Relaxed surfaces of CsAgHfTe3 (P21/m)

Miller indices refer to the conventional cell with roughly a = 9.6 Å, b = 4.2 Å, c = 11.0 Å, beta = 114.0°. A slab's termination, or an adsorbate's site, needn't be the most stable one. Unless it was free, the lattice is the bulk crystal's, which may come from another functional.

A (001) slab (4 Ag, 4 Cs, 4 Hf and 12 Te atoms), relaxed in r2SCAN+rVV10:
24
Lattice="4.2315 0 0 0 9.496 0 0 0 33.886" pbc="T T F"
Te 3.174 8.376 7.797
Te 3.174 2.623 8.252
Hf 1.058 0.617 8.652
Cs 1.058 5.605 9.523
Ag 3.174 1.935 10.939
Te 1.058 0.034 11.331
Te 3.174 4.318 12.543
Ag 1.058 2.461 12.935
Cs 3.174 8.339 14.218
Hf 3.174 3.638 15.279
Te 1.058 1.663 15.6
Te 1.058 5.635 15.65
Te 3.174 3.861 18.236
Te 3.174 7.833 18.286
Hf 1.058 5.858 18.607
Cs 1.058 1.157 19.668
Ag 3.174 7.035 20.951
Te 1.058 5.178 21.342
Te 3.174 9.462 22.555
Ag 1.058 7.561 22.947
Cs 3.174 3.891 24.363
Hf 3.174 8.879 25.234
Te 1.058 6.873 25.634
Te 1.058 1.12 26.089

A (001) slab (4 Ag, 4 Cs, 4 Hf and 12 Te atoms), relaxed in r2SCAN+rVV10:
24
Lattice="4.2315 0 0 0 9.496 0 0 0 35.1799" pbc="T T F"
Te 3.174 4.472 8.069
Ag 1.058 2.967 8.746
Cs 3.174 8.338 9.689
Hf 3.174 3.728 10.811
Te 1.058 1.695 11.145
Te 1.058 5.722 11.264
Te 3.174 3.897 13.795
Te 3.174 7.88 13.918
Hf 1.058 5.894 14.209
Cs 1.058 1.204 15.349
Ag 3.174 7.059 16.579
Te 1.058 5.191 16.931
Te 3.174 9.428 18.249
Ag 1.058 7.561 18.601
Cs 3.174 3.919 19.831
Hf 3.174 8.725 20.971
Te 1.058 6.74 21.262
Te 1.058 1.227 21.385
Te 3.174 8.897 23.916
Te 3.174 3.428 24.035
Hf 1.058 1.396 24.368
Cs 1.058 6.281 25.491
Ag 3.174 2.157 26.434
Te 1.058 0.652 27.111

A (10-1) slab (4 Ag, 4 Cs, 4 Hf and 12 Te atoms), relaxed in r2SCAN+rVV10:
24
Lattice="4.2315 0 0 0 11.2854 0 0 0 32.8332" pbc="T T F"
Cs 3.174 3.037 8.517
Te 1.058 0.467 10.048
Te 1.058 5.051 10.628
Te 3.174 8.404 10.714
Hf 3.174 11.077 11.947
Ag 1.058 2.49 11.972
Hf 1.058 7.267 12.381
Ag 3.174 4.501 12.458
Te 1.058 9.936 13.594
Te 3.174 1.944 13.784
Te 3.174 6.59 14.292
Cs 1.058 4.035 16.132
Cs 3.174 9.913 16.701
Te 1.058 7.359 18.541
Te 1.058 0.719 19.049
Te 3.174 4.013 19.24
Ag 1.058 9.447 20.376
Hf 3.174 6.682 20.452
Ag 3.174 0.173 20.861
Hf 1.058 2.872 20.887
Te 1.058 5.544 22.119
Te 3.174 8.898 22.205
Te 3.174 2.196 22.785
Cs 1.058 10.912 24.316

A (210) slab (8 Ag, 8 Cs, 8 Hf and 24 Te atoms), relaxed in r2SCAN+rVV10:
48
Lattice="10.965 0 0 3.7869 12.1432 0 0 0 26.9957" pbc="T T F"
Te 9.24 3.709 7.795
Te 0.678 0.737 8.019
Cs 12.852 9.861 7.968
Hf 11.737 3.447 8.933
Te 12.768 6.161 8.904
Ag 10.005 5.967 9.067
Te 5.5 9.262 9.088
Cs 5.974 5.363 9.232
Te 3.497 2.563 9.522
Te 9.33 11.369 9.509
Hf 6.506 11.783 9.627
Ag 8.104 8.919 9.785
Cs 8.809 0.816 10.83
Te 8.937 6.808 11.386
Te 11.257 3.58 11.64
Hf 11.794 6.582 11.609
Ag 10.068 9.486 11.699
Te 12.796 9.23 11.849
Ag 8.474 11.853 12.239
Te 5.675 12.141 12.291
Hf 3.037 2.667 12.37
Te 3.452 5.557 12.493
Te 5.787 2.27 12.71
Cs 5.869 8.363 12.701
Cs 8.883 3.78 14.294
Te 8.965 9.873 14.285
Te 11.3 6.586 14.503
Hf 11.715 9.476 14.625
Te 9.077 0.002 14.705
Ag 6.278 0.29 14.757
Te 1.956 2.913 15.146
Ag 4.684 2.657 15.296
Hf 2.958 5.561 15.386
Te 3.495 8.563 15.356
Te 5.815 5.335 15.61
Cs 5.943 11.328 16.165
Ag 6.647 3.224 17.211
Hf 8.246 0.36 17.368
Te 5.422 0.774 17.487
Te 11.255 9.581 17.474
Cs 8.778 6.78 17.764
Te 9.252 2.881 17.908
Ag 4.747 6.176 17.929
Te 1.984 5.982 18.091
Hf 3.015 8.696 18.062
Cs 1.9 2.282 19.028
Te 14.074 11.406 18.977
Te 5.512 8.434 19.201

A (10-2) slab (4 Ag, 4 Cs, 4 Hf and 12 Te atoms), relaxed in r2SCAN+rVV10:
24
Lattice="4.2315 0 0 0 17.7436 0 0 0 29.2418" pbc="T T F"
Cs 3.174 2.291 8.602
Te 1.058 16.97 8.757
Hf 3.174 15.515 10.215
Te 1.058 13.596 10.375
Ag 1.058 0.149 11.403
Te 1.058 2.998 11.446
Ag 3.174 1.681 12.791
Te 3.174 16.489 12.762
Te 3.174 5.954 12.929
Cs 3.174 12.387 13.384
Te 1.058 9.28 13.886
Hf 1.058 4.266 14.039
Hf 3.174 7.749 15.202
Te 3.174 2.735 15.356
Cs 1.058 17.372 15.857
Te 1.058 6.061 16.313
Ag 1.058 10.335 16.451
Te 1.058 13.27 16.48
Te 3.174 9.018 17.795
Ag 3.174 11.866 17.838
Te 3.174 16.163 18.866
Hf 1.058 14.244 19.026
Te 3.174 12.789 20.485
Cs 1.058 9.724 20.639

A (11-1) slab (6 Ag, 6 Cs, 6 Hf and 18 Te atoms), relaxed in r2SCAN+rVV10 with the first 12 atoms held:
36
Lattice="10.3962 0 0 4.6797 10.2693 0 0 0 27.0775" pbc="T T F"
Te 2.235 2.183 11.975
Cs 9.3 3.807 12.488
Hf 6.698 9.551 12.478
Ag 5.158 5.107 12.698
Te 7.319 6.933 13.303
Te 14.428 10.07 13.522
Te 5.877 2.554 13.555
Te 12.986 5.691 13.774
Ag 4.751 7.517 14.379
Hf 3.21 3.073 14.6
Cs 11.005 8.817 14.59
Te 2.994 0.172 15.103
Te 4.181 1.139 7.998
Cs 11.175 2.878 8.486
Te 8.958 6.403 8.758
Hf 8.263 9.047 9.164
Ag 7.14 4.338 9.366
Te 5.615 9.305 9.797
Te 7.712 1.742 9.922
Te 4.452 4.847 9.867
Cs 12.645 7.899 10.476
Ag 6.51 6.771 10.611
Hf 5.096 2.238 10.703
Te 9.485 9.659 11.499
Te 10.82 2.965 15.578
Hf 0.133 0.117 16.374
Ag 3.399 5.853 16.466
Cs 7.66 4.725 16.601
Te 7.913 0.613 17.155
Te 5.457 7.777 17.21
Te 4.294 3.319 17.281
Ag 13.165 8.286 17.712
Hf 1.646 3.577 17.913
Te 11.347 6.221 18.319
Cs 9.131 9.746 18.592
Te 1.048 1.215 19.08

A (011) slab (6 Ag, 6 Cs, 6 Hf and 18 Te atoms), relaxed in r2SCAN+rVV10 with the first 12 atoms held:
36
Lattice="9.496 0 0 -4.3727 10.9095 0 0 0 28.9877" pbc="T T F"
Te -2.725 9.26 12.997
Te 1.262 9.299 13.014
Ag 7.061 4.114 13.127
Te -0.069 5.649 13.773
Hf 5.872 1.102 14.155
Cs 3.966 7.109 14.387
Cs 1.157 2.16 14.6
Hf -0.748 8.166 14.833
Te 5.193 3.62 15.215
Ag -1.937 5.154 15.86
Te 7.849 0.008 15.99
Te -0.512 10.879 15.974
Te 7.824 2.909 8.4
Te 4.699 0.509 8.956
Te -0.571 7.648 9.482
Ag -2.087 5.318 9.571
Cs 3.691 9.454 9.742
Cs 1.372 4.173 10.337
Hf 5.993 2.605 10.381
Hf -0.65 9.87 11.148
Te 5.156 5.201 11.171
Ag -1.857 6.828 11.941
Te 7.912 1.603 12.222
Te 3.784 1.665 12.25
Te 1.34 7.604 16.738
Te -2.789 7.665 16.766
Ag 6.98 2.441 17.046
Te -0.032 4.067 17.816
Hf 1.401 10.308 17.84
Hf -0.87 6.663 18.606
Cs 3.751 5.095 18.651
Cs -2.941 10.724 19.246
Ag 7.21 3.95 19.417
Te 5.695 1.62 19.506
Te 0.424 8.759 20.031
Te 6.796 6.359 20.588

A (100) slab (4 Ag, 4 Cs, 4 Hf and 12 Te atoms), relaxed in r2SCAN+rVV10:
24
Lattice="4.2315 0 0 0 10.965 0 0 0 32.5352" pbc="T T F"
Te 1.058 9.163 8.529
Ag 1.058 0.886 8.746
Cs 1.058 5.256 9.637
Te 3.174 2.115 9.864
Hf 3.174 10.19 10.256
Te 3.174 7.559 11.617
Te 1.058 10.628 12.259
Hf 1.058 8.023 13.62
Cs 3.174 2.123 14.076
Te 1.058 5.25 14.059
Te 3.174 9.072 15.31
Ag 3.174 6.305 15.639
Ag 1.058 4.66 16.897
Te 1.058 1.893 17.225
Te 3.174 5.715 18.476
Cs 1.058 8.842 18.459
Hf 3.174 2.942 18.915
Te 3.174 0.337 20.276
Te 1.058 3.406 20.919
Hf 1.058 0.775 22.28
Te 1.058 8.85 22.671
Cs 3.174 5.709 22.898
Ag 3.174 10.079 23.789
Te 3.174 1.802 24.006

A (110) slab (6 Ag, 6 Cs, 6 Hf and 18 Te atoms), relaxed in r2SCAN+rVV10:
36
Lattice="10.3962 0 0 -3.9941 10.2117 0 0 0 27.7754" pbc="T T F"
Te 1.972 7.416 7.444
Te 5.761 1.898 8.763
Hf 1.188 9.477 9.018
Cs 5.471 7.783 9.383
Ag 0.293 6.704 9.516
Cs 2.27 3.133 9.595
Te -1.423 9.09 9.78
Te 9.385 1.476 10.724
Ag -1.589 4.076 11.229
Te 2.472 9.019 11.364
Hf 6.762 1.751 11.565
Te 6.147 4.528 11.763
Te 0.459 5.74 12.037
Hf -0.321 8.518 12.457
Te 3.923 1.242 12.702
Ag -2.122 5.898 13.369
Te -2.932 8.539 13.447
Cs 0.609 2.552 13.921
Cs 4.071 6.986 13.854
Te 7.612 0.999 14.328
Ag 6.802 3.64 14.406
Te 0.757 8.296 15.073
Hf 5.001 1.02 15.318
Te 4.221 3.798 15.739
Te -1.467 5.01 16.012
Hf -2.082 7.787 16.211
Te 2.208 0.52 16.412
Ag 6.269 5.462 16.546
Te 5.691 8.062 17.051
Te 6.103 0.448 17.995
Cs 2.409 6.405 18.181
Ag 4.387 2.834 18.259
Cs 9.605 1.755 18.392
Hf 3.491 0.061 18.758
Te -1.082 7.64 19.012
Te 2.707 2.122 20.331

A (010) slab (6 Ag, 6 Cs, 6 Hf and 18 Te atoms), relaxed in r2SCAN+rVV10 with the first 12 atoms held:
36
Lattice="9.496 0 0 -4.3727 10.0554 0 0 0 26.9588" pbc="T T F"
Te 3.861 1.302 12.422
Te 7.849 1.345 12.422
Ag 7.061 4.019 12.422
Te -0.069 5.683 12.422
Cs 3.966 7.267 12.422
Hf -0.748 8.415 12.422
Hf 5.872 1.641 14.537
Cs 1.157 2.788 14.537
Te 5.193 4.372 14.537
Ag -1.937 6.037 14.537
Te -2.725 8.711 14.537
Te 1.262 8.753 14.537
Te -1.046 6.381 7.422
Cs 4.418 7.53 7.669
Te 3.957 1.221 7.883
Te 8.02 1.398 8.359
Ag 7.377 4.028 8.524
Hf -0.759 8.751 8.749
Cs 1.397 3.057 9.988
Hf 5.952 1.642 10.148
Te 5.199 4.401 10.2
Te 1.425 8.696 10.345
Ag -1.956 6.193 10.356
Te -2.867 8.885 10.5
Te 7.99 1.171 16.459
Te 3.699 1.359 16.614
Ag 7.08 3.862 16.603
Te -0.075 5.654 16.758
Hf -0.829 8.413 16.811
Cs 3.727 6.998 16.971
Hf 5.883 1.304 18.21
Ag -2.254 6.028 18.435
Te -2.897 8.657 18.6
Te 1.166 8.835 19.076
Cs 0.706 2.526 19.289
Te 6.17 3.674 19.537

A (10-1) slab (8 Ag, 8 Cs, 8 Hf and 24 Te atoms), relaxed in r2SCAN+rVV10:
48
Lattice="8.463 0 0 0 11.2854 0 0 0 33.7711" pbc="T T F"
Cs 5.327 8.508 8.505
Cs 3.135 3.014 8.957
Te 1.035 0.448 10.504
Te 5.308 0.472 10.499
Te 1 4.989 11.103
Te 5.341 5.017 11.058
Te 3.126 8.343 11.264
Te 7.461 8.352 11.279
Ag 1.046 2.448 12.444
Ag 5.299 2.482 12.446
Hf 3.155 11.083 12.388
Hf 7.421 11.078 12.41
Ag 3.176 4.502 12.856
Hf 1.06 7.105 12.932
Hf 5.292 7.149 12.894
Ag 7.398 4.478 12.963
Te 1.065 9.863 14.04
Te 5.281 9.874 14.01
Te 3.179 1.925 14.238
Te 7.399 1.905 14.268
Te 3.193 6.502 14.806
Te 7.39 6.535 14.828
Cs 5.295 3.947 16.663
Cs 1.053 3.959 16.651
Cs 3.178 9.99 17.121
Cs 7.399 10.002 17.108
Te 5.305 7.414 18.943
Te 1.038 7.446 18.965
Te 1.052 0.738 19.533
Te 5.296 0.758 19.503
Te 3.166 4.086 19.731
Te 7.413 4.075 19.761
Hf 3.171 6.843 20.839
Ag 5.296 9.471 20.808
Hf 7.403 6.799 20.877
Ag 1.056 9.446 20.915
Ag 3.185 0.215 21.327
Ag 7.395 0.181 21.325
Hf 1.077 2.865 21.383
Hf 5.273 2.871 21.361
Te 1.105 5.606 22.507
Te 5.233 5.597 22.493
Te 7.354 8.932 22.713
Te 3.232 8.96 22.668
Te 3.196 2.215 23.267
Te 7.386 2.191 23.272
Cs 1.096 10.935 24.814
Cs 7.368 5.441 25.266
